Relaxed structures: Li4OBr2

In Li4OBr2, one Li atom in 36 (10-fold site) was replaced by Mg, Zn or Pt. All runs used one cell of 63 atoms, in which the atoms and the lattice relaxed.

Li4OBr2 (I4/mmm), relaxed in HSE06:
{"group": "I4/mmm", "cell": {"a": 3.9, "c": 13.833}, "sites": [["Br", "4e", 0, 0, 0.3483], ["Li", "4c", 0, 0.5, 0], ["Li", "4e", 0, 0, 0.1356], ["O", "2a", 0, 0, 0]]}

Li4OBr2 (I4/mmm), relaxed in r2SCAN+D3(BJ):
{"group": "I4/mmm", "cell": {"a": 3.881, "c": 13.483}, "sites": [["Br", "4e", 0, 0, 0.3472], ["Li", "4c", 0, 0.5, 0], ["Li", "4e", 0, 0, 0.1395], ["O", "2a", 0, 0, 0]]}

Mg substituting for Li (10-fold site) in Li4OBr2 (I4/mmm), 1 in 36, spin-polarized, relaxed in HSE06:
{"group": "Immm", "cell": {"a": 11.7, "b": 11.748, "c": 14.17}, "sites": [["Br", "4i", 0, 0, 0.3479], ["Br", "8l", 0, 0.329, 0.3533], ["Br", "8m", 0.1706, 0.5, 0.17], ["Br", "16o", 0.1651, 0.1686, 0.147], ["Li", "2b", 0, 0.5, 0.5], ["Li", "4e", 0.1681, 0, 0], ["Li", "4f", 0.176, 0, 0.5], ["Li", "4g", 0, 0.1631, 0], ["Li", "4h", 0, 0.1607, 0.5], ["Li", "4i", 0, 0, 0.1327], ["Li", "8l", 0, 0.3261, 0.1377], ["Li", "8m", 0.1661, 0.5, 0.3666], ["Li", "8n", 0.1619, 0.3326, 0.5], ["Li", "8n", 0.1693, 0.323, 0], ["Li", "16o", 0.1671, 0.1632, 0.3673], ["Mg", "2d", 0, 0.5, 0], ["O", "2a", 0, 0, 0], ["O", "4e", 0.1657, 0.5, 0.5], ["O", "4g", 0, 0.3311, 0], ["O", "8n", 0.168, 0.1639, 0.5]]}

Mg substituting for Li (10-fold site) in Li4OBr2 (I4/mmm), 1 in 36, spin-polarized, relaxed in PBEsol:
{"group": "Immm", "cell": {"a": 11.734, "b": 11.767, "c": 13.72}, "sites": [["Br", "4i", 0, 0, 0.3469], ["Br", "8l", 0, 0.3312, 0.3491], ["Br", "8m", 0.1698, 0.5, 0.1625], ["Br", "16o", 0.1658, 0.1677, 0.1504], ["Li", "2b", 0, 0.5, 0.5], ["Li", "4e", 0.1677, 0, 0], ["Li", "4f", 0.172, 0, 0.5], ["Li", "4g", 0, 0.163, 0], ["Li", "4h", 0, 0.1628, 0.5], ["Li", "4i", 0, 0, 0.1381], ["Li", "8l", 0, 0.3248, 0.1426], ["Li", "8m", 0.1661, 0.5, 0.3625], ["Li", "8n", 0.1628, 0.3332, 0.5], ["Li", "8n", 0.1702, 0.3245, 0], ["Li", "16o", 0.166, 0.165, 0.3621], ["Mg", "2d", 0, 0.5, 0], ["O", "2a", 0, 0, 0], ["O", "4e", 0.1657, 0.5, 0.5], ["O", "4g", 0, 0.3312, 0], ["O", "8n", 0.1666, 0.1659, 0.5]]}

Mg substituting for Li (10-fold site) in Li4OBr2 (I4/mmm), 1 in 36, spin-polarized, relaxed in r2SCAN:
{"group": "Immm", "cell": {"a": 11.738, "b": 11.781, "c": 14.056}, "sites": [["Br", "4i", 0, 0, 0.3472], ["Br", "8l", 0, 0.3292, 0.3528], ["Br", "8m", 0.17, 0.5, 0.1699], ["Br", "16o", 0.1652, 0.1687, 0.1477], ["Li", "2b", 0, 0.5, 0.5], ["Li", "4e", 0.1679, 0, 0], ["Li", "4f", 0.1769, 0, 0.5], ["Li", "4g", 0, 0.1634, 0], ["Li", "4h", 0, 0.1602, 0.5], ["Li", "4i", 0, 0, 0.1348], ["Li", "8l", 0, 0.3262, 0.1399], ["Li", "8m", 0.1661, 0.5, 0.3651], ["Li", "8n", 0.1622, 0.3325, 0.5], ["Li", "8n", 0.1692, 0.3244, 0], ["Li", "16o", 0.1669, 0.1635, 0.3652], ["Mg", "2d", 0, 0.5, 0], ["O", "2a", 0, 0, 0], ["O", "4e", 0.1658, 0.5, 0.5], ["O", "4g", 0, 0.3315, 0], ["O", "8n", 0.168, 0.1639, 0.5]]}

Mg substituting for Li (10-fold site) in Li4OBr2 (I4/mmm), 1 in 36, spin-polarized, relaxed in r2SCAN+D3(BJ):
{"group": "Immm", "cell": {"a": 11.641, "b": 11.687, "c": 13.767}, "sites": [["Br", "4i", 0, 0, 0.3458], ["Br", "8l", 0, 0.3297, 0.351], ["Br", "8m", 0.1698, 0.5, 0.1691], ["Br", "16o", 0.1655, 0.1685, 0.1495], ["Li", "2b", 0, 0.5, 0.5], ["Li", "4e", 0.1677, 0, 0], ["Li", "4f", 0.1773, 0, 0.5], ["Li", "4g", 0, 0.1634, 0], ["Li", "4h", 0, 0.16, 0.5], ["Li", "4i", 0, 0, 0.1376], ["Li", "8l", 0, 0.3261, 0.1424], ["Li", "8m", 0.1662, 0.5, 0.3632], ["Li", "8n", 0.1625, 0.3323, 0.5], ["Li", "8n", 0.1691, 0.325, 0], ["Li", "16o", 0.1667, 0.164, 0.3625], ["Mg", "2d", 0, 0.5, 0], ["O", "2a", 0, 0, 0], ["O", "4e", 0.1659, 0.5, 0.5], ["O", "4g", 0, 0.3306, 0], ["O", "8n", 0.1677, 0.1643, 0.5]]}

Zn substituting for Li (10-fold site) in Li4OBr2 (I4/mmm), 1 in 36, spin-polarized, relaxed in HSE06:
{"group": "Immm", "cell": {"a": 11.73, "b": 11.802, "c": 13.976}, "sites": [["Br", "4i", 0, 0, 0.3489], ["Br", "8l", 0, 0.3309, 0.3511], ["Br", "8m", 0.173, 0.5, 0.164], ["Br", "16o", 0.1662, 0.1673, 0.1495], ["Li", "2b", 0, 0.5, 0.5], ["Li", "4e", 0.1681, 0, 0], ["Li", "4f", 0.1705, 0, 0.5], ["Li", "4g", 0, 0.1603, 0], ["Li", "4h", 0, 0.1637, 0.5], ["Li", "4i", 0, 0, 0.135], ["Li", "8l", 0, 0.3278, 0.1373], ["Li", "8m", 0.1667, 0.5, 0.3651], ["Li", "8n", 0.1637, 0.3331, 0.5], ["Li", "8n", 0.1683, 0.3254, 0], ["Li", "16o", 0.167, 0.1645, 0.3655], ["O", "2a", 0, 0, 0], ["O", "4e", 0.166, 0.5, 0.5], ["O", "4g", 0, 0.3222, 0], ["O", "8n", 0.1678, 0.1652, 0.5], ["Zn", "2d", 0, 0.5, 0]]}

Zn substituting for Li (10-fold site) in Li4OBr2 (I4/mmm), 1 in 36, spin-polarized, relaxed in PBEsol:
{"group": "Immm", "cell": {"a": 11.724, "b": 11.76, "c": 13.652}, "sites": [["Br", "4i", 0, 0, 0.3471], ["Br", "8l", 0, 0.3319, 0.3485], ["Br", "8m", 0.173, 0.5, 0.1626], ["Br", "16o", 0.1661, 0.1675, 0.1514], ["Li", "2b", 0, 0.5, 0.5], ["Li", "4e", 0.1675, 0, 0], ["Li", "4f", 0.1684, 0, 0.5], ["Li", "4g", 0, 0.1611, 0], ["Li", "4h", 0, 0.165, 0.5], ["Li", "4i", 0, 0, 0.1391], ["Li", "8l", 0, 0.3302, 0.1414], ["Li", "8m", 0.1671, 0.5, 0.3618], ["Li", "8n", 0.165, 0.3331, 0.5], ["Li", "8n", 0.1689, 0.3289, 0], ["Li", "16o", 0.1662, 0.1655, 0.3613], ["O", "2a", 0, 0, 0], ["O", "4e", 0.1663, 0.5, 0.5], ["O", "4g", 0, 0.3243, 0], ["O", "8n", 0.1668, 0.1658, 0.5], ["Zn", "2d", 0, 0.5, 0]]}

Zn substituting for Li (10-fold site) in Li4OBr2 (I4/mmm), 1 in 36, spin-polarized, relaxed in r2SCAN:
{"group": "Immm", "cell": {"a": 11.775, "b": 11.828, "c": 13.866}, "sites": [["Br", "4i", 0, 0, 0.3483], ["Br", "8l", 0, 0.3313, 0.3503], ["Br", "8m", 0.1732, 0.5, 0.1633], ["Br", "16o", 0.1662, 0.1675, 0.15], ["Li", "2b", 0, 0.5, 0.5], ["Li", "4e", 0.1678, 0, 0], ["Li", "4f", 0.1696, 0, 0.5], ["Li", "4g", 0, 0.1607, 0], ["Li", "4h", 0, 0.1642, 0.5], ["Li", "4i", 0, 0, 0.137], ["Li", "8l", 0, 0.3293, 0.1392], ["Li", "8m", 0.1669, 0.5, 0.3635], ["Li", "8n", 0.1644, 0.3331, 0.5], ["Li", "8n", 0.1683, 0.3271, 0], ["Li", "16o", 0.1667, 0.165, 0.3635], ["O", "2a", 0, 0, 0], ["O", "4e", 0.1662, 0.5, 0.5], ["O", "4g", 0, 0.3229, 0], ["O", "8n", 0.1675, 0.1654, 0.5], ["Zn", "2d", 0, 0.5, 0]]}

Zn substituting for Li (10-fold site) in Li4OBr2 (I4/mmm), 1 in 36, spin-polarized, relaxed in r2SCAN+D3(BJ):
{"group": "Immm", "cell": {"a": 11.68, "b": 11.736, "c": 13.597}, "sites": [["Br", "4i", 0, 0, 0.3473], ["Br", "8l", 0, 0.3318, 0.3489], ["Br", "8m", 0.1733, 0.5, 0.1629], ["Br", "16o", 0.1663, 0.1674, 0.1513], ["Li", "2b", 0, 0.5, 0.5], ["Li", "4e", 0.1676, 0, 0], ["Li", "4f", 0.1694, 0, 0.5], ["Li", "4g", 0, 0.1606, 0], ["Li", "4h", 0, 0.1644, 0.5], ["Li", "4i", 0, 0, 0.1394], ["Li", "8l", 0, 0.3292, 0.1414], ["Li", "8m", 0.167, 0.5, 0.3616], ["Li", "8n", 0.1647, 0.3331, 0.5], ["Li", "8n", 0.1683, 0.3277, 0], ["Li", "16o", 0.1665, 0.1653, 0.3612], ["O", "2a", 0, 0, 0], ["O", "4e", 0.1662, 0.5, 0.5], ["O", "4g", 0, 0.3221, 0], ["O", "8n", 0.1672, 0.1657, 0.5], ["Zn", "2d", 0, 0.5, 0]]}

Pt substituting for Li (10-fold site) in Li4OBr2 (I4/mmm), 1 in 36, spin-polarized, relaxed in HSE06:
{"group": "Immm", "cell": {"a": 11.643, "b": 11.814, "c": 14.246}, "sites": [["Br", "4i", 0, 0, 0.3476], ["Br", "8l", 0, 0.3162, 0.322], ["Br", "8m", 0.1701, 0.5, 0.1465], ["Br", "16o", 0.173, 0.163, 0.1428], ["Li", "2d", 0, 0.5, 0], ["Li", "4e", 0.1639, 0, 0], ["Li", "4f", 0.168, 0, 0.5], ["Li", "4g", 0, 0.1668, 0], ["Li", "4h", 0, 0.162, 0.5], ["Li", "4i", 0, 0, 0.1316], ["Li", "8l", 0, 0.3316, 0.1328], ["Li", "8m", 0.1539, 0.5, 0.3605], ["Li", "8n", 0.1671, 0.334, 0], ["Li", "8n", 0.1697, 0.3263, 0.5], ["Li", "16o", 0.1631, 0.1656, 0.3672], ["O", "2a", 0, 0, 0], ["O", "4e", 0.167, 0.5, 0.5], ["O", "4g", 0, 0.3331, 0], ["O", "8n", 0.163, 0.1661, 0.5], ["Pt", "2b", 0, 0.5, 0.5]]}

Pt substituting for Li (10-fold site) in Li4OBr2 (I4/mmm), 1 in 36, spin-polarized, relaxed in PBEsol:
{"group": "Immm", "cell": {"a": 11.608, "b": 11.805, "c": 13.829}, "sites": [["Br", "4i", 0, 0, 0.3449], ["Br", "8l", 0, 0.3155, 0.3252], ["Br", "8m", 0.1681, 0.5, 0.1501], ["Br", "16o", 0.173, 0.163, 0.1465], ["Li", "2d", 0, 0.5, 0], ["Li", "4e", 0.1647, 0, 0], ["Li", "4f", 0.1692, 0, 0.5], ["Li", "4g", 0, 0.1658, 0], ["Li", "4h", 0, 0.1604, 0.5], ["Li", "4i", 0, 0, 0.1371], ["Li", "8l", 0, 0.3309, 0.1362], ["Li", "8m", 0.154, 0.5, 0.3548], ["Li", "8n", 0.1627, 0.3271, 0.5], ["Li", "8n", 0.1675, 0.3315, 0], ["Li", "16o", 0.1647, 0.1648, 0.362], ["O", "2a", 0, 0, 0], ["O", "4e", 0.1683, 0.5, 0.5], ["O", "4g", 0, 0.3322, 0], ["O", "8n", 0.1641, 0.1652, 0.5], ["Pt", "2b", 0, 0.5, 0.5]]}

Pt substituting for Li (10-fold site) in Li4OBr2 (I4/mmm), 1 in 36, spin-polarized, relaxed in r2SCAN:
{"group": "Immm", "cell": {"a": 11.675, "b": 11.872, "c": 14.1}, "sites": [["Br", "4i", 0, 0, 0.3465], ["Br", "8l", 0, 0.3152, 0.3232], ["Br", "8m", 0.1693, 0.5, 0.1477], ["Br", "16o", 0.1732, 0.163, 0.1437], ["Li", "2d", 0, 0.5, 0], ["Li", "4e", 0.1641, 0, 0], ["Li", "4f", 0.1686, 0, 0.5], ["Li", "4g", 0, 0.1664, 0], ["Li", "4h", 0, 0.1612, 0.5], ["Li", "4i", 0, 0, 0.1342], ["Li", "8l", 0, 0.3313, 0.1343], ["Li", "8m", 0.1527, 0.5, 0.3582], ["Li", "8n", 0.1672, 0.3331, 0], ["Li", "8n", 0.1672, 0.3262, 0.5], ["Li", "16o", 0.1637, 0.1652, 0.3648], ["O", "2a", 0, 0, 0], ["O", "4e", 0.1674, 0.5, 0.5], ["O", "4g", 0, 0.3327, 0], ["O", "8n", 0.1634, 0.1656, 0.5], ["Pt", "2b", 0, 0.5, 0.5]]}

Pt substituting for Li (10-fold site) in Li4OBr2 (I4/mmm), 1 in 36, spin-polarized, relaxed in r2SCAN+D3(BJ):
{"group": "Immm", "cell": {"a": 11.587, "b": 11.797, "c": 13.774}, "sites": [["Br", "4i", 0, 0, 0.3448], ["Br", "8l", 0, 0.3143, 0.325], ["Br", "8m", 0.1682, 0.5, 0.1499], ["Br", "16o", 0.173, 0.1631, 0.146], ["Li", "2d", 0, 0.5, 0], ["Li", "4e", 0.1641, 0, 0], ["Li", "4f", 0.1683, 0, 0.5], ["Li", "4g", 0, 0.1661, 0], ["Li", "4h", 0, 0.1616, 0.5], ["Li", "4i", 0, 0, 0.1373], ["Li", "8l", 0, 0.331, 0.1364], ["Li", "8m", 0.1537, 0.5, 0.3557], ["Li", "8n", 0.166, 0.326, 0.5], ["Li", "8n", 0.1672, 0.3329, 0], ["Li", "16o", 0.1646, 0.1645, 0.3618], ["O", "2a", 0, 0, 0], ["O", "4e", 0.1685, 0.5, 0.5], ["O", "4g", 0, 0.3325, 0], ["O", "8n", 0.1641, 0.1649, 0.5], ["Pt", "2b", 0, 0.5, 0.5]]}
